Relaxed structures from a DFT study of one V atom on free-standing monolayer h-BN with a four-atom hole (one N and its three neighbours)

They can include metastable forms and reference structures, such as a clean host or a free molecule. Learned potentials proposed many of the starting structures, and made any amorphous part.

A slab (B33N35V, net moment 1 μB), relaxed in r2SCAN+rVV10:
69
Lattice="14.9964 0 0 -7.4982 12.9873 0 0 0 14" pbc="T T F"
N 6.131 10.817 6.63
B 6.24 9.415 6.811
N -1.191 2.093 6.946
N 1.245 2.168 6.914
B -0.034 2.897 6.936
B 2.503 2.904 6.943
N -0.005 4.347 6.947
N 2.493 4.342 6.928
B 1.237 5.07 6.934
B 3.744 5.076 6.933
N 1.237 6.511 6.942
N 3.738 6.515 6.915
N 6.245 6.529 6.918
B 2.486 7.237 6.932
B 4.99 7.243 6.894
B 7.495 7.265 6.939
N 4.979 8.681 6.858
N 7.487 8.711 6.914
B 3.733 9.401 6.93
V 0.665 0.42 7
N 3.748 2.196 7.002
N 6.247 2.197 7.047
B 12.554 2.831 7.011
B 5.006 2.922 7.003
B 7.504 2.919 7.046
N -2.488 4.313 6.99
N 4.998 4.36 6.959
N 7.499 4.362 7.002
N 10 4.351 7.017
B -1.26 5.061 6.969
B 6.252 5.088 6.959
B 8.752 5.085 7
B 11.256 5.06 7.002
N -3.761 6.519 6.997
N -1.265 6.511 6.978
N 8.741 6.532 6.98
B -2.514 7.239 6.998
B -0.018 7.234 6.972
B 9.982 7.266 6.994
N -5.035 8.724 7.005
N -2.52 8.685 7.018
N -0.02 8.679 7.001
N 2.48 8.679 6.954
B -3.773 9.414 7.026
B -1.271 9.403 7.028
B 1.23 9.401 7.002
B 8.7 9.504 6.987
N 3.725 10.84 7.004
N -3.765 10.858 7.049
B 5.002 11.578 7.002
N 2.47 0.042 7.086
N 4.978 0.036 7.074
N 7.483 0.028 7.09
N 9.98 0.02 7.148
B 8.739 0.749 7.111
B 3.737 0.764 7.058
B 6.239 0.753 7.072
N 8.749 2.192 7.086
N 11.26 2.176 7.085
B 10.012 2.906 7.061
N 1.23 10.844 7.052
N -1.269 10.851 7.06
N -6.31 10.956 7.056
B -5.035 11.558 7.063
B -2.518 11.572 7.066
B -0.016 11.57 7.072
B 2.482 11.567 7.077
B 11.246 0.745 7.191
N 4.908 12.937 7.37

A slab (B33N35V, net moment 3 μB), relaxed in r2SCAN+rVV10:
69
Lattice="14.9964 0 0 -7.4982 12.9873 0 0 0 14" pbc="T T F"
N -1.222 2.27 6.636
B 12.509 2.883 6.788
N -2.492 4.343 6.827
N 4.954 0.006 6.948
N 8.759 2.161 6.935
N 11.272 2.159 6.879
B 10.017 2.873 6.896
N 10.006 4.323 6.872
B 8.755 5.037 6.907
B -1.244 5.061 6.897
B 11.254 5.05 6.851
N -3.745 6.498 6.864
N -1.243 6.508 6.909
N 8.753 6.486 6.903
B -2.494 7.222 6.88
B 7.503 7.199 6.947
B 10.001 7.209 6.875
N -2.497 8.667 6.883
N 0.007 8.674 6.947
N 7.505 8.651 6.947
N 9.995 8.659 6.864
B -3.745 9.385 6.872
B -1.245 9.394 6.915
B 8.744 9.362 6.884
N -3.75 10.823 6.888
N -1.249 10.835 6.923
N 8.744 10.817 6.859
B -4.989 11.572 6.887
B -2.506 11.556 6.917
B 0.006 11.554 6.947
N -5.123 12.976 6.921
N 7.5 0.007 6.951
N 10.045 0.008 6.965
N 12.611 0 7.031
B 3.647 0.707 6.978
B 6.227 0.718 6.958
B 8.774 0.719 6.95
B 11.35 0.713 6.953
N 6.241 2.16 6.974
B 0.004 2.872 6.994
B 4.984 2.872 7.02
B 7.501 2.874 6.953
N 0.005 4.348 6.979
N 4.998 4.323 7.041
N 7.502 4.32 6.951
B 6.25 5.038 6.995
B 1.256 5.063 7.044
N 1.257 6.51 7.008
N 3.76 6.505 7.041
N 6.254 6.488 6.993
B 0.007 7.23 6.955
B 2.509 7.228 7.023
B 5.01 7.22 7.018
N 2.514 8.672 7.008
N 5.022 8.671 7.021
B 1.26 9.396 6.975
B 3.763 9.395 7.016
B 6.272 9.387 7.007
N 1.262 10.837 6.968
N 3.769 10.831 7.004
N 6.287 10.845 7.043
B 2.52 11.558 6.981
B 5.014 11.581 7.026
V 7.563 12.202 6.952
N 3.727 2.155 7.052
N 2.505 4.348 7.114
B 3.755 5.057 7.068
B 2.497 2.89 7.168
N 1.233 2.286 7.364

A slab (B33N35V, net moment 1 μB), relaxed in r2SCAN+rVV10:
69
Lattice="14.9964 0 0 -7.4982 12.9873 0 0 0 14" pbc="T T F"
N -1.216 2.277 6.624
B 12.511 2.884 6.803
N -2.491 4.343 6.846
N 11.279 2.156 6.91
B 10.022 2.872 6.936
N 10.009 4.322 6.91
B -1.244 5.062 6.92
B 11.254 5.053 6.882
N -3.746 6.501 6.902
N -1.244 6.508 6.944
B -2.495 7.225 6.921
B 10 7.215 6.923
N -2.499 8.669 6.932
N 9.99 8.666 6.917
B -3.748 9.39 6.924
B 8.74 9.377 6.937
N -3.753 10.827 6.942
N 8.732 10.835 6.906
B -4.994 11.576 6.931
N -5.112 12.981 6.948
N 4.958 0.007 6.996
N 7.505 0.007 7.003
N 10.052 0.007 7.01
B 3.651 0.709 7.018
B 6.231 0.718 7.009
B 8.779 0.718 6.998
B 11.359 0.708 6.988
N 6.246 2.16 7.026
N 8.765 2.16 6.983
B 0.007 2.875 7
B 7.505 2.873 7.005
N 0.007 4.35 6.999
N 7.505 4.32 7.004
B 8.757 5.037 6.955
N 8.754 6.487 6.953
B 0.007 7.23 6.999
B 7.505 7.199 7.003
N 0.007 8.673 6.999
N 7.505 8.652 7.002
B -1.246 9.395 6.968
B 1.259 9.395 7.032
N -1.249 10.836 6.978
N 1.262 10.836 7.024
B -2.506 11.556 6.969
B 0.007 11.554 7.002
B 2.52 11.556 7.033
V 7.504 12.21 7.002
N 3.732 2.156 7.096
B 4.988 2.872 7.072
N 5.001 4.322 7.096
B 6.253 5.037 7.052
B 1.257 5.062 7.078
B 3.756 5.053 7.12
N 1.257 6.508 7.053
N 3.759 6.501 7.099
N 6.256 6.487 7.053
B 2.508 7.225 7.079
B 5.01 7.215 7.08
N 2.512 8.669 7.067
N 5.019 8.666 7.085
B 3.761 9.39 7.076
B 6.27 9.377 7.067
N 3.766 10.827 7.059
N 6.278 10.834 7.099
B 5.007 11.576 7.072
N 5.125 12.981 7.058
B 2.499 2.884 7.199
N 2.504 4.343 7.155
N 1.229 2.278 7.376
